Relaxed surfaces of W5Mo7 (P2/m)

Miller indices refer to the conventional cell with roughly a = 5.5 Å, b = 4.5 Å, c = 7.8 Å, beta = 90.1°. A slab's termination, or an adsorbate's site, needn't be the most stable one. Unless it was free, the lattice is the bulk crystal's, which may come from another functional.

A (101) slab (14 Mo and 10 W atoms), relaxed in RPBE with the first 12 atoms held:
24
Lattice="4.5029 0 0 0 9.5526 0 0 0 21.503" pbc="T T F"
Mo 2.251 1.594 6.207
Mo 0 3.198 6.211
W 2.251 4.788 6.207
W 0 6.366 6.202
W 2.251 7.944 6.22
Mo 0 9.533 6.201
Mo 2.251 0.004 8.379
Mo 0 1.593 8.379
W 2.251 3.183 8.378
Mo 0 4.774 8.377
Mo 2.251 6.362 8.378
W 0 7.959 8.378
W 0 0 10.643
W 2.251 1.597 10.647
Mo 0 3.187 10.641
Mo 2.251 4.772 10.644
Mo 0 6.364 10.648
W 2.251 7.959 10.642
Mo 2.251 0.004 12.822
W 0 1.597 12.792
Mo 2.251 3.179 12.819
Mo 0 4.788 12.808
W 2.251 6.37 12.794
Mo 0 7.955 12.821

A (101) slab with H added as an adsorbate (1 H, 28 Mo and 20 W atoms), relaxed in RPBE with the first 24 atoms held:
49
Lattice="9.0057 0 0 0 9.5526 0 0 0 21.503" pbc="T T F"
Mo 2.251 1.594 6.207
Mo 6.754 1.594 6.207
Mo 0 3.198 6.211
Mo 4.503 3.198 6.211
W 2.251 4.788 6.207
W 6.754 4.788 6.207
W 0 6.366 6.202
W 4.503 6.366 6.202
W 2.251 7.944 6.22
W 6.754 7.944 6.22
Mo 0 9.533 6.201
Mo 4.503 9.533 6.201
Mo 2.251 0.004 8.379
Mo 6.754 0.004 8.379
Mo 0 1.593 8.379
Mo 4.503 1.593 8.379
W 2.251 3.183 8.378
W 6.754 3.183 8.378
Mo 0 4.774 8.377
Mo 4.503 4.774 8.377
Mo 2.251 6.362 8.378
Mo 6.754 6.362 8.378
W 0 7.959 8.378
W 4.503 7.959 8.378
W 6.755 1.596 10.643
Mo -0.001 3.186 10.649
Mo 4.506 3.189 10.641
Mo 2.255 4.775 10.64
Mo 6.756 4.77 10.642
Mo 0.004 6.365 10.649
Mo 4.505 6.365 10.648
W 2.255 7.955 10.641
W 6.755 7.958 10.639
W 4.504 9.549 10.643
W -0.001 9.551 10.65
W 2.255 1.597 10.653
Mo 2.28 0.002 12.847
Mo 6.759 0.009 12.828
W 4.537 1.596 12.788
W 8.989 1.597 12.812
Mo 2.277 3.172 12.842
Mo 6.76 3.171 12.829
Mo 4.504 4.783 12.809
Mo 9 4.788 12.801
W 2.253 6.367 12.783
W 6.753 6.367 12.789
Mo 4.504 7.959 12.825
Mo 8.998 7.952 12.818
H 1.528 1.587 13.947

A (101) slab with H added as an adsorbate (1 H, 28 Mo and 20 W atoms), relaxed in RPBE with the first 24 atoms held:
49
Lattice="9.0057 0 0 0 9.5526 0 0 0 21.503" pbc="T T F"
Mo 2.251 0.003 6.193
Mo 6.754 0.003 6.193
W 0 1.597 6.222
W 4.503 1.597 6.222
Mo 2.251 3.179 6.195
Mo 6.754 3.179 6.195
Mo 0 4.789 6.206
Mo 4.503 4.789 6.206
W 2.251 6.37 6.223
W 6.754 6.37 6.223
Mo 0 7.955 6.194
Mo 4.503 7.955 6.194
W 0 0 8.373
W 4.503 0 8.373
W 2.251 1.597 8.367
W 6.754 1.597 8.367
Mo 0 3.187 8.376
Mo 4.503 3.187 8.376
Mo 2.251 4.776 8.373
Mo 6.754 4.776 8.373
Mo 0 6.366 8.37
Mo 4.503 6.366 8.37
W 2.251 7.956 8.379
W 6.754 7.956 8.379
Mo 2.258 0.001 10.641
Mo 6.757 0.004 10.64
Mo 4.505 1.591 10.646
W 2.252 3.184 10.64
W 6.754 3.185 10.636
Mo 4.501 4.778 10.642
Mo 9.005 4.773 10.644
Mo 2.255 6.369 10.632
Mo 6.756 6.366 10.635
W 0.004 7.962 10.635
W 4.504 7.962 10.639
Mo 9.004 1.592 10.651
Mo 2.274 1.589 12.815
Mo 6.764 1.601 12.81
Mo 4.548 3.197 12.805
Mo 8.986 3.204 12.829
W 2.259 4.783 12.825
W 6.761 4.787 12.809
W 4.504 6.363 12.816
W 9 6.365 12.809
W 2.255 7.937 12.782
W 6.749 7.944 12.79
Mo 4.506 9.535 12.824
Mo 8.999 9.532 12.816
H 1.583 3.24 13.917

A (101) slab with H added as an adsorbate (1 H, 28 Mo and 20 W atoms), relaxed in RPBE with the first 24 atoms held:
49
Lattice="9.0057 0 0 0 9.5526 0 0 0 21.503" pbc="T T F"
Mo 2.251 0.003 6.193
Mo 6.754 0.003 6.193
W 0 1.597 6.222
W 4.503 1.597 6.222
Mo 2.251 3.179 6.195
Mo 6.754 3.179 6.195
Mo 0 4.789 6.206
Mo 4.503 4.789 6.206
W 2.251 6.37 6.223
W 6.754 6.37 6.223
Mo 0 7.955 6.194
Mo 4.503 7.955 6.194
W 0 0 8.373
W 4.503 0 8.373
W 2.251 1.597 8.367
W 6.754 1.597 8.367
Mo 0 3.187 8.376
Mo 4.503 3.187 8.376
Mo 2.251 4.776 8.373
Mo 6.754 4.776 8.373
Mo 0 6.366 8.37
Mo 4.503 6.366 8.37
W 2.251 7.956 8.379
W 6.754 7.956 8.379
Mo 2.253 0.002 10.646
Mo 6.752 0.002 10.646
Mo 0 1.598 10.632
Mo 4.503 1.59 10.645
W 2.253 3.182 10.634
W 6.753 3.182 10.634
Mo 0 4.764 10.624
Mo 4.503 4.775 10.641
Mo 2.251 6.365 10.641
Mo 6.755 6.365 10.641
W 0 7.962 10.64
W 4.503 7.962 10.646
Mo 0 0.004 12.822
Mo 2.261 1.598 12.807
Mo 6.745 1.598 12.807
Mo 0 3.205 12.787
Mo 4.503 3.2 12.81
W 2.255 4.789 12.804
W 6.75 4.789 12.804
W 0 6.35 12.823
W 4.503 6.369 12.821
W 2.267 7.943 12.806
W 6.739 7.943 12.806
Mo 4.503 9.529 12.829
H 0 7.932 13.934

A (101) slab with OH added as an adsorbate (1 H, 28 Mo, 1 O and 20 W atoms), relaxed in RPBE with the first 24 atoms held:
50
Lattice="9.0057 0 0 0 9.5526 0 0 0 21.503" pbc="T T F"
Mo 2.251 0.003 6.193
Mo 6.754 0.003 6.193
W 0 1.597 6.222
W 4.503 1.597 6.222
Mo 2.251 3.179 6.195
Mo 6.754 3.179 6.195
Mo 0 4.789 6.206
Mo 4.503 4.789 6.206
W 2.251 6.37 6.223
W 6.754 6.37 6.223
Mo 0 7.955 6.194
Mo 4.503 7.955 6.194
W 0 0 8.373
W 4.503 0 8.373
W 2.251 1.597 8.367
W 6.754 1.597 8.367
Mo 0 3.187 8.376
Mo 4.503 3.187 8.376
Mo 2.251 4.776 8.373
Mo 6.754 4.776 8.373
Mo 0 6.366 8.37
Mo 4.503 6.366 8.37
W 2.251 7.956 8.379
W 6.754 7.956 8.379
Mo 4.494 1.592 10.622
W 2.247 3.187 10.641
Mo 0.01 4.78 10.623
Mo 4.506 4.773 10.638
Mo 2.258 6.364 10.631
Mo 6.76 6.364 10.633
W 0.01 7.953 10.622
W 4.506 7.961 10.635
Mo 2.25 9.55 10.646
Mo 6.763 0.004 10.656
Mo 0 1.592 10.662
W 6.763 3.18 10.653
Mo 2.368 1.593 12.788
Mo 6.692 1.593 12.827
Mo 4.532 3.204 12.822
W 2.235 4.777 12.801
W 6.759 4.805 12.792
W 0.005 6.365 12.8
W 4.499 6.365 12.81
W 6.757 7.929 12.781
W 2.233 7.954 12.786
Mo 4.528 9.524 12.832
Mo 0.038 3.2 12.867
Mo 0.027 9.52 12.881
O 8.305 1.596 14.28
H 8.192 1.609 15.246

A (101) slab with OH added as an adsorbate (1 H, 28 Mo, 1 O and 20 W atoms), relaxed in RPBE with the first 24 atoms held:
50
Lattice="9.0057 0 0 0 9.5526 0 0 0 21.503" pbc="T T F"
Mo 2.251 0.003 6.193
Mo 6.754 0.003 6.193
W 0 1.597 6.222
W 4.503 1.597 6.222
Mo 2.251 3.179 6.195
Mo 6.754 3.179 6.195
Mo 0 4.789 6.206
Mo 4.503 4.789 6.206
W 2.251 6.37 6.223
W 6.754 6.37 6.223
Mo 0 7.955 6.194
Mo 4.503 7.955 6.194
W 0 0 8.373
W 4.503 0 8.373
W 2.251 1.597 8.367
W 6.754 1.597 8.367
Mo 0 3.187 8.376
Mo 4.503 3.187 8.376
Mo 2.251 4.776 8.373
Mo 6.754 4.776 8.373
Mo 0 6.366 8.37
Mo 4.503 6.366 8.37
W 2.251 7.956 8.379
W 6.754 7.956 8.379
Mo 6.751 0.003 10.636
Mo 0.002 1.587 10.648
W 6.754 3.185 10.622
Mo 0.007 4.779 10.646
Mo 2.24 6.373 10.62
Mo 6.753 6.365 10.63
W 4.498 7.961 10.637
W 8.999 7.962 10.635
Mo 2.241 9.549 10.628
Mo 4.494 1.592 10.663
W 2.252 3.183 10.66
Mo 4.491 4.773 10.655
Mo 2.204 1.582 12.85
Mo 6.727 1.591 12.818
Mo 4.569 3.188 12.836
Mo 8.903 3.191 12.788
W 6.73 4.793 12.81
W 0.011 6.353 12.811
W 4.499 6.379 12.798
W 2.249 7.937 12.783
W 6.762 7.944 12.787
Mo 0.014 9.539 12.82
Mo 4.505 9.511 12.811
W 2.226 4.792 12.864
O 2.945 3.236 14.278
H 3.054 3.289 15.243

A (013) slab (28 Mo and 20 W atoms), relaxed in RPBE:
48
Lattice="5.5171 0 0 0.0001 15.598 0 0 0 21.5007" pbc="T T F"
Mo 3.697 1.314 7.433
W 0.003 3.899 7.446
Mo 1.821 6.484 7.446
Mo 0.896 9.095 7.444
Mo 1.835 14.312 7.445
Mo 4.619 14.302 7.447
W 0.948 1.321 7.466
W 2.764 3.898 7.469
W 4.572 6.478 7.461
Mo 3.682 9.087 7.46
Mo 2.752 11.701 7.456
W 5.513 11.7 7.471
W 2.765 0.001 9.615
Mo 1.843 2.6 9.633
W 4.6 2.603 9.623
Mo 0.918 5.197 9.618
Mo 3.68 5.202 9.627
Mo 2.752 7.798 9.606
W 5.516 7.802 9.61
Mo 1.837 10.4 9.609
Mo 4.595 10.399 9.613
W 0.922 12.998 9.62
Mo 3.674 12.995 9.615
W 0.002 15.596 9.62
Mo 0.922 1.3 11.888
Mo 3.68 1.299 11.891
W 0.001 3.896 11.891
Mo 2.766 3.9 11.895
Mo 1.837 6.496 11.873
Mo 4.599 6.502 11.882
W 0.917 9.095 11.878
Mo 3.674 9.099 11.868
W 2.752 11.698 11.886
W 5.516 11.701 11.881
Mo 1.843 14.301 11.886
W 4.595 14.299 11.88
W 0.005 -0.001 14.029
Mo 1.836 2.611 14.041
W 0.945 5.22 14.04
W 2.754 7.801 14.031
W 4.569 10.378 14.035
Mo 2.765 15.595 14.045
Mo 4.621 2.604 14.057
Mo 3.696 5.214 14.054
W 5.514 7.8 14.055
Mo 1.82 10.385 14.068
Mo 0.898 12.994 14.053
Mo 3.682 12.985 14.056

A (013) slab with H added as an adsorbate (1 H, 28 Mo and 20 W atoms), relaxed in RPBE with the first 24 atoms held:
49
Lattice="5.5171 0 0 0.0001 15.598 0 0 0 21.5007" pbc="T T F"
W 0.948 1.321 6.216
Mo 3.697 1.314 6.183
W 0.003 3.899 6.196
W 2.764 3.898 6.219
Mo 1.821 6.484 6.196
W 4.572 6.478 6.211
Mo 0.896 9.095 6.194
Mo 3.682 9.087 6.21
Mo 2.752 11.701 6.206
W 5.513 11.7 6.221
Mo 1.835 14.312 6.195
Mo 4.619 14.302 6.197
W 2.765 0.001 8.365
Mo 1.843 2.6 8.383
W 4.6 2.603 8.373
Mo 0.918 5.197 8.368
Mo 3.68 5.202 8.377
Mo 2.752 7.798 8.356
W 5.516 7.802 8.36
Mo 1.837 10.4 8.359
Mo 4.595 10.399 8.363
W 0.922 12.998 8.37
Mo 3.674 12.995 8.365
W 0.002 15.596 8.37
Mo 0.925 1.302 10.641
Mo 3.683 1.297 10.641
W 0.003 3.899 10.636
Mo 2.761 3.9 10.649
Mo 1.833 6.497 10.621
Mo 4.596 6.5 10.63
W 0.917 9.095 10.626
Mo 3.672 9.096 10.617
W 0 11.7 10.63
W 2.755 11.698 10.634
Mo 1.847 14.296 10.631
W 4.598 14.296 10.63
Mo 1.807 2.617 12.814
Mo 4.639 2.585 12.83
W 0.938 5.213 12.787
Mo 3.685 5.217 12.796
W 2.748 7.804 12.78
W 5.514 7.803 12.801
Mo 1.82 10.389 12.814
W 4.567 10.374 12.783
Mo 0.915 12.994 12.799
Mo 3.692 12.988 12.809
W 0.025 15.581 12.778
Mo 2.792 15.593 12.818
H 3.11 1.702 13.904

A (013) slab with H added as an adsorbate (1 H, 28 Mo and 20 W atoms), relaxed in RPBE with the first 24 atoms held:
49
Lattice="5.5171 0 0 0.0001 15.598 0 0 0 21.5007" pbc="T T F"
W 0.948 1.321 6.216
Mo 3.697 1.314 6.183
W 0.003 3.899 6.196
W 2.764 3.898 6.219
Mo 1.821 6.484 6.196
W 4.572 6.478 6.211
Mo 0.896 9.095 6.194
Mo 3.682 9.087 6.21
Mo 2.752 11.701 6.206
W 5.513 11.7 6.221
Mo 1.835 14.312 6.195
Mo 4.619 14.302 6.197
W 2.765 0.001 8.365
Mo 1.843 2.6 8.383
W 4.6 2.603 8.373
Mo 0.918 5.197 8.368
Mo 3.68 5.202 8.377
Mo 2.752 7.798 8.356
W 5.516 7.802 8.36
Mo 1.837 10.4 8.359
Mo 4.595 10.399 8.363
W 0.922 12.998 8.37
Mo 3.674 12.995 8.365
W 0.002 15.596 8.37
Mo 0.926 1.297 10.636
Mo 3.685 1.296 10.637
W 0.002 3.897 10.642
Mo 2.767 3.904 10.65
Mo 1.841 6.498 10.616
Mo 4.595 6.502 10.634
W 0.916 9.094 10.625
Mo 3.67 9.097 10.615
W 2.751 11.697 10.633
W 5.513 11.699 10.63
Mo 1.847 14.301 10.636
W 4.598 14.301 10.629
W 0.015 0.002 12.783
Mo 1.868 2.588 12.782
Mo 4.637 2.601 12.824
W 0.951 5.212 12.817
Mo 3.666 5.221 12.822
W 2.745 7.787 12.779
W 5.502 7.801 12.798
Mo 1.818 10.39 12.812
W 4.558 10.378 12.784
Mo 0.901 12.991 12.799
Mo 3.685 12.986 12.804
Mo 2.776 15.594 12.793
H 5.013 4.337 13.912

A (013) slab with OH added as an adsorbate (1 H, 28 Mo, 1 O and 20 W atoms), relaxed in RPBE with the first 24 atoms held:
50
Lattice="5.5171 0 0 0.0001 15.598 0 0 0 21.5007" pbc="T T F"
W 0.948 1.321 6.216
Mo 3.697 1.314 6.183
W 0.003 3.899 6.196
W 2.764 3.898 6.219
Mo 1.821 6.484 6.196
W 4.572 6.478 6.211
Mo 0.896 9.095 6.194
Mo 3.682 9.087 6.21
Mo 2.752 11.701 6.206
W 5.513 11.7 6.221
Mo 1.835 14.312 6.195
Mo 4.619 14.302 6.197
W 2.765 0.001 8.365
Mo 1.843 2.6 8.383
W 4.6 2.603 8.373
Mo 0.918 5.197 8.368
Mo 3.68 5.202 8.377
Mo 2.752 7.798 8.356
W 5.516 7.802 8.36
Mo 1.837 10.4 8.359
Mo 4.595 10.399 8.363
W 0.922 12.998 8.37
Mo 3.674 12.995 8.365
W 0.002 15.596 8.37
W 0.008 3.899 10.624
Mo 1.83 6.497 10.616
Mo 4.594 6.499 10.633
W 0.918 9.094 10.625
Mo 3.672 9.095 10.615
W 2.756 11.695 10.632
W 5.513 11.696 10.628
Mo 1.85 14.287 10.619
W 4.595 14.297 10.629
Mo 0.935 1.301 10.652
Mo 3.683 1.3 10.652
Mo 2.771 3.893 10.661
Mo 1.73 2.65 12.837
W 0.943 5.216 12.787
Mo 3.698 5.238 12.782
W 2.745 7.814 12.781
W 5.516 7.813 12.8
Mo 1.835 10.39 12.814
W 4.575 10.375 12.785
Mo 0.922 12.987 12.8
Mo 3.683 13.009 12.81
W 0.059 15.523 12.763
Mo 4.679 2.557 12.863
Mo 2.822 15.585 12.85
O 3.043 1.758 14.275
H 2.946 1.812 15.239

A (013) slab with OH added as an adsorbate (1 H, 28 Mo, 1 O and 20 W atoms), relaxed in RPBE with the first 24 atoms held:
50
Lattice="5.5171 0 0 0.0001 15.598 0 0 0 21.5007" pbc="T T F"
W 0.948 1.321 6.216
Mo 3.697 1.314 6.183
W 0.003 3.899 6.196
W 2.764 3.898 6.219
Mo 1.821 6.484 6.196
W 4.572 6.478 6.211
Mo 0.896 9.095 6.194
Mo 3.682 9.087 6.21
Mo 2.752 11.701 6.206
W 5.513 11.7 6.221
Mo 1.835 14.312 6.195
Mo 4.619 14.302 6.197
W 2.765 0.001 8.365
Mo 1.843 2.6 8.383
W 4.6 2.603 8.373
Mo 0.918 5.197 8.368
Mo 3.68 5.202 8.377
Mo 2.752 7.798 8.356
W 5.516 7.802 8.36
Mo 1.837 10.4 8.359
Mo 4.595 10.399 8.363
W 0.922 12.998 8.37
Mo 3.674 12.995 8.365
W 0.002 15.596 8.37
Mo 0.922 1.3 10.638
Mo 3.686 1.284 10.622
Mo 1.85 6.5 10.6
Mo 4.609 6.497 10.641
W 0.915 9.095 10.626
Mo 3.672 9.098 10.61
W 2.754 11.695 10.633
W 5.516 11.697 10.628
Mo 1.842 14.295 10.633
W 4.6 14.297 10.627
W 0.004 3.9 10.66
Mo 2.771 3.905 10.665
W 0.004 0.015 12.783
Mo 1.903 2.522 12.766
Mo 3.597 5.243 12.838
W 2.757 7.784 12.779
W 5.516 7.815 12.784
Mo 1.822 10.394 12.812
W 4.555 10.387 12.785
Mo 0.906 12.985 12.805
Mo 3.701 12.98 12.805
Mo 2.78 15.581 12.795
Mo 4.659 2.577 12.853
W 0.976 5.206 12.852
O 4.991 4.358 14.269
H 4.946 4.463 15.233

A (013) slab with OH added as an adsorbate (1 H, 28 Mo, 1 O and 20 W atoms), relaxed in RPBE with the first 24 atoms held:
50
Lattice="5.5171 0 0 0.0001 15.598 0 0 0 21.5007" pbc="T T F"
W 0.948 1.321 6.216
Mo 3.697 1.314 6.183
W 0.003 3.899 6.196
W 2.764 3.898 6.219
Mo 1.821 6.484 6.196
W 4.572 6.478 6.211
Mo 0.896 9.095 6.194
Mo 3.682 9.087 6.21
Mo 2.752 11.701 6.206
W 5.513 11.7 6.221
Mo 1.835 14.312 6.195
Mo 4.619 14.302 6.197
W 2.765 0.001 8.365
Mo 1.843 2.6 8.383
W 4.6 2.603 8.373
Mo 0.918 5.197 8.368
Mo 3.68 5.202 8.377
Mo 2.752 7.798 8.356
W 5.516 7.802 8.36
Mo 1.837 10.4 8.359
Mo 4.595 10.399 8.363
W 0.922 12.998 8.37
Mo 3.674 12.995 8.365
W 0.002 15.596 8.37
Mo 0.922 1.296 10.634
Mo 3.682 1.297 10.637
W 0.007 3.893 10.637
Mo 2.764 3.896 10.643
Mo 1.835 6.497 10.62
Mo 4.606 6.485 10.617
W 0.921 9.096 10.64
Mo 3.684 9.099 10.629
W 0.001 11.696 10.646
W 2.757 11.7 10.621
Mo 1.84 14.3 10.638
W 4.591 14.299 10.625
Mo 2.768 0.015 12.792
W 5.507 0.011 12.783
Mo 1.844 2.603 12.792
Mo 4.639 2.606 12.803
W 0.951 5.232 12.79
Mo 3.714 5.204 12.803
W 2.797 7.733 12.753
W 0.043 7.782 12.849
W 4.47 10.424 12.823
Mo 0.907 13.022 12.788
Mo 3.687 12.984 12.808
Mo 1.882 10.348 12.861
O 0.213 9.512 14.289
H 0.039 9.543 15.245

A (21-1) slab (28 Mo and 20 W atoms), relaxed in RPBE:
48
Lattice="9.005 0 0 -4.5019 9.5532 0 0 0 21.5086" pbc="T T F"
Mo 6.755 1.564 7.45
Mo 0.008 3.184 7.449
Mo 4.494 3.172 7.449
Mo 0.009 6.375 7.449
Mo 4.495 6.371 7.444
W 0.001 0.004 7.456
W 2.248 1.6 7.452
Mo -2.247 4.775 7.466
W 2.25 4.778 7.464
Mo -2.247 7.988 7.455
W 2.25 7.954 7.473
W -0.001 9.549 7.468
Mo 6.752 0 9.624
W -0.002 1.587 9.623
Mo 4.506 1.593 9.616
W 2.25 3.182 9.63
W 6.756 3.186 9.614
Mo -0.002 4.776 9.623
W 4.505 4.782 9.611
Mo -2.246 6.367 9.615
Mo 2.247 6.368 9.633
Mo -0.002 7.958 9.627
W 4.506 7.958 9.617
Mo -2.248 9.551 9.621
Mo 9.003 -0.001 11.888
W 2.249 1.593 11.892
Mo 6.757 1.592 11.882
Mo -0.005 3.183 11.894
Mo 4.508 3.182 11.876
Mo -2.248 4.774 11.885
W 2.25 4.769 11.898
W -0.001 6.365 11.895
W 4.505 6.369 11.879
W -2.248 7.964 11.886
Mo 2.248 7.957 11.892
Mo 0.003 9.551 11.885
W 6.756 0.001 14.04
W 4.504 1.596 14.035
Mo -0.003 4.776 14.043
W 4.504 4.772 14.044
Mo -0.003 1.562 14.053
Mo 2.26 3.179 14.065
Mo 6.745 3.176 14.06
Mo -2.258 6.367 14.06
Mo 2.261 6.379 14.059
Mo 0 7.987 14.059
W 4.506 7.95 14.057
W -2.252 9.547 14.053

A (21-1) slab with H added as an adsorbate (1 H, 28 Mo and 20 W atoms), relaxed in RPBE with the first 24 atoms held:
49
Lattice="9.005 0 0 -4.5019 9.5532 0 0 0 21.5086" pbc="T T F"
W 0.001 0.004 6.206
W 2.248 1.6 6.202
Mo 6.755 1.564 6.2
Mo 0.008 3.184 6.199
Mo 4.494 3.172 6.199
Mo -2.247 4.775 6.216
W 2.25 4.778 6.214
Mo 0.009 6.375 6.199
Mo 4.495 6.371 6.194
Mo -2.247 7.988 6.205
W 2.25 7.954 6.223
W -0.001 9.549 6.218
Mo 6.752 0 8.374
W -0.002 1.587 8.373
Mo 4.506 1.593 8.366
W 2.25 3.182 8.38
W 6.756 3.186 8.364
Mo -0.002 4.776 8.373
W 4.505 4.782 8.361
Mo -2.246 6.367 8.365
Mo 2.247 6.368 8.383
Mo -0.002 7.958 8.377
W 4.506 7.958 8.367
Mo -2.248 9.551 8.371
Mo 4.509 0 10.63
Mo 9 0.001 10.638
W 2.25 1.592 10.637
Mo 6.758 1.595 10.628
Mo 0.002 3.179 10.641
Mo 4.506 3.182 10.625
W 2.251 4.766 10.649
Mo 6.753 4.775 10.638
W 0.003 6.364 10.647
W 4.501 6.369 10.628
W -2.251 7.96 10.637
Mo 2.248 7.961 10.643
Mo -0.005 1.578 12.792
W 4.502 1.58 12.776
Mo 2.261 3.183 12.826
Mo 6.736 3.173 12.81
Mo 0.017 4.786 12.808
W 4.514 4.771 12.797
Mo -2.275 6.369 12.832
Mo 2.302 6.377 12.821
Mo 0.009 7.98 12.831
W 4.513 7.956 12.807
W -2.255 9.546 12.801
W 2.25 9.548 12.798
H -0.664 6.367 13.919

A (21-1) slab with H added as an adsorbate (1 H, 28 Mo and 20 W atoms), relaxed in RPBE with the first 24 atoms held:
49
Lattice="9.005 0 0 -4.5019 9.5532 0 0 0 21.5086" pbc="T T F"
W 0.001 0.004 6.206
W 2.248 1.6 6.202
Mo 6.755 1.564 6.2
Mo 0.008 3.184 6.199
Mo 4.494 3.172 6.199
Mo -2.247 4.775 6.216
W 2.25 4.778 6.214
Mo 0.009 6.375 6.199
Mo 4.495 6.371 6.194
Mo -2.247 7.988 6.205
W 2.25 7.954 6.223
W -0.001 9.549 6.218
Mo 6.752 0 8.374
W -0.002 1.587 8.373
Mo 4.506 1.593 8.366
W 2.25 3.182 8.38
W 6.756 3.186 8.364
Mo -0.002 4.776 8.373
W 4.505 4.782 8.361
Mo -2.246 6.367 8.365
Mo 2.247 6.368 8.383
Mo -0.002 7.958 8.377
W 4.506 7.958 8.367
Mo -2.248 9.551 8.371
W 2.249 1.59 10.643
Mo 6.755 1.595 10.633
Mo 0 3.184 10.646
Mo 4.505 3.182 10.624
W 2.252 4.772 10.649
Mo 6.754 4.772 10.638
W 0.006 6.369 10.641
W 4.503 6.369 10.627
W -2.247 7.961 10.632
Mo 2.249 7.958 10.637
Mo -4.497 9.549 10.632
Mo 0 9.549 10.636
W 6.751 0.001 12.788
Mo 0.007 1.572 12.826
W 4.511 1.59 12.787
Mo 2.303 3.178 12.827
Mo 6.728 3.174 12.83
Mo 0.019 4.771 12.811
W 4.513 4.772 12.797
Mo -2.266 6.368 12.808
Mo 2.263 6.372 12.82
Mo 0 7.975 12.801
W 4.505 7.966 12.797
W -2.255 9.551 12.81
H -0.661 3.166 13.911

A (21-1) slab with OH added as an adsorbate (1 H, 28 Mo, 1 O and 20 W atoms), relaxed in RPBE with the first 24 atoms held:
50
Lattice="9.005 0 0 -4.5019 9.5532 0 0 0 21.5086" pbc="T T F"
W 0.001 0.004 6.206
W 2.248 1.6 6.202
Mo 6.755 1.564 6.2
Mo 0.008 3.184 6.199
Mo 4.494 3.172 6.199
Mo -2.247 4.775 6.216
W 2.25 4.778 6.214
Mo 0.009 6.375 6.199
Mo 4.495 6.371 6.194
Mo -2.247 7.988 6.205
W 2.25 7.954 6.223
W -0.001 9.549 6.218
Mo 6.752 0 8.374
W -0.002 1.587 8.373
Mo 4.506 1.593 8.366
W 2.25 3.182 8.38
W 6.756 3.186 8.364
Mo -0.002 4.776 8.373
W 4.505 4.782 8.361
Mo -2.246 6.367 8.365
Mo 2.247 6.368 8.383
Mo -0.002 7.958 8.377
W 4.506 7.958 8.367
Mo -2.248 9.551 8.371
Mo 4.495 0.01 10.619
W 2.245 1.596 10.638
Mo 6.754 1.588 10.626
Mo -0.016 3.172 10.632
Mo 4.508 3.186 10.62
Mo -2.245 4.768 10.639
W 4.505 6.369 10.621
W -2.244 7.967 10.639
Mo 4.502 9.551 10.635
W 2.24 4.771 10.66
W -0.003 6.365 10.66
Mo 2.238 7.953 10.654
W 6.753 0.017 12.781
Mo -0.002 1.581 12.793
W 4.507 1.576 12.773
Mo 2.262 3.153 12.809
Mo 6.766 3.194 12.817
Mo -0.046 4.781 12.834
W 4.475 4.761 12.797
Mo -2.349 6.364 12.81
Mo 2.318 6.373 12.846
W 4.479 7.965 12.809
W -2.233 9.529 12.808
Mo -0.026 7.984 12.86
O 0.702 6.365 14.282
H 0.807 6.369 15.247

A (21-1) slab with OH added as an adsorbate (1 H, 28 Mo, 1 O and 20 W atoms), relaxed in RPBE with the first 24 atoms held:
50
Lattice="9.005 0 0 -4.5019 9.5532 0 0 0 21.5086" pbc="T T F"
W 0.001 0.004 6.206
W 2.248 1.6 6.202
Mo 6.755 1.564 6.2
Mo 0.008 3.184 6.199
Mo 4.494 3.172 6.199
Mo -2.247 4.775 6.216
W 2.25 4.778 6.214
Mo 0.009 6.375 6.199
Mo 4.495 6.371 6.194
Mo -2.247 7.988 6.205
W 2.25 7.954 6.223
W -0.001 9.549 6.218
Mo 6.752 0 8.374
W -0.002 1.587 8.373
Mo 4.506 1.593 8.366
W 2.25 3.182 8.38
W 6.756 3.186 8.364
Mo -0.002 4.776 8.373
W 4.505 4.782 8.361
Mo -2.246 6.367 8.365
Mo 2.247 6.368 8.383
Mo -0.002 7.958 8.377
W 4.506 7.958 8.367
Mo -2.248 9.551 8.371
Mo 4.508 0.001 10.632
W 2.25 1.595 10.636
Mo 6.767 1.579 10.614
Mo -0.006 3.178 10.649
Mo 4.516 3.188 10.641
Mo -2.246 4.773 10.647
W 2.25 4.77 10.635
W -0.002 6.37 10.647
W 4.51 6.365 10.641
W -2.24 7.97 10.623
Mo 2.248 7.954 10.636
Mo -4.498 9.549 10.635
W 6.756 0.012 12.786
Mo -0.021 1.585 12.801
W 4.507 1.576 12.773
Mo 2.288 3.169 12.831
Mo 0.091 4.778 12.782
W 4.443 4.769 12.827
Mo 2.291 6.384 12.826
Mo -0.017 7.968 12.808
W 4.507 7.975 12.791
W -2.249 9.538 12.8
Mo 6.774 3.16 12.857
Mo -2.224 6.377 12.856
O 6.004 4.769 14.299
H 5.832 4.762 15.256

A (21-1) slab with OH added as an adsorbate (1 H, 28 Mo, 1 O and 20 W atoms), relaxed in RPBE with the first 24 atoms held:
50
Lattice="9.005 0 0 -4.5019 9.5532 0 0 0 21.5086" pbc="T T F"
W 0.001 0.004 6.206
W 2.248 1.6 6.202
Mo 6.755 1.564 6.2
Mo 0.008 3.184 6.199
Mo 4.494 3.172 6.199
Mo -2.247 4.775 6.216
W 2.25 4.778 6.214
Mo 0.009 6.375 6.199
Mo 4.495 6.371 6.194
Mo -2.247 7.988 6.205
W 2.25 7.954 6.223
W -0.001 9.549 6.218
Mo 6.752 0 8.374
W -0.002 1.587 8.373
Mo 4.506 1.593 8.366
W 2.25 3.182 8.38
W 6.756 3.186 8.364
Mo -0.002 4.776 8.373
W 4.505 4.782 8.361
Mo -2.246 6.367 8.365
Mo 2.247 6.368 8.383
Mo -0.002 7.958 8.377
W 4.506 7.958 8.367
Mo -2.248 9.551 8.371
W 2.249 1.591 10.63
Mo 6.755 1.593 10.647
Mo -0.007 3.187 10.645
Mo 4.516 3.18 10.641
Mo -2.239 4.784 10.623
W 2.251 4.767 10.644
W 0.004 6.367 10.642
W 4.508 6.364 10.626
Mo 2.261 7.949 10.63
W -2.25 7.964 10.629
Mo 4.496 9.547 10.641
Mo 4.515 0 10.651
Mo 0.078 1.567 12.785
W 4.444 1.592 12.81
Mo 2.288 3.19 12.826
Mo -0.027 4.759 12.789
W 4.507 4.79 12.784
Mo -2.263 6.359 12.813
Mo 2.263 6.392 12.811
Mo 0 7.958 12.789
W 4.49 7.966 12.805
W -2.227 9.536 12.81
W 2.286 9.546 12.843
Mo 6.78 3.2 12.855
O 6.007 1.524 14.288
H 5.868 1.47 15.25
